Relaxed crystal structures

ScHfN2 (I41/amd), relaxed in PBEsol:
{"group": "I4_1/amd", "origin": 1, "cell": {"a": 4.47, "c": 8.982}, "sites": [["Hf", "4a", 0, 0, 0], ["Sc", "4b", 0, 0, 0.5], ["N", "8e", 0, 0, 0.2491]]}

MgSc3Hf4N8 (R-3m), relaxed in r2SCAN:
{"group": "R-3m", "cell": {"a": 6.364, "c": 15.591}, "sites": [["Mg", "3a", 0, 0, 0], ["Sc", "9e", 0.5, 0, 0], ["Hf", "3b", 0, 0, 0.5], ["Hf", "9d", 0.5, 0, 0.5], ["N", "6c", 0, 0, 0.2486], ["N", "18h", 0.4997, 0.5003, 0.2478]]}

ScHfN2 (Fd-3m), relaxed in r2SCAN:
{"group": "Fd-3m", "origin": 2, "cell": {"a": 9.019}, "sites": [["Hf", "16c", 0, 0, 0], ["Sc", "16d", 0.5, 0.5, 0.5], ["N", "32e", 0.2483, 0.2483, 0.2483]]}
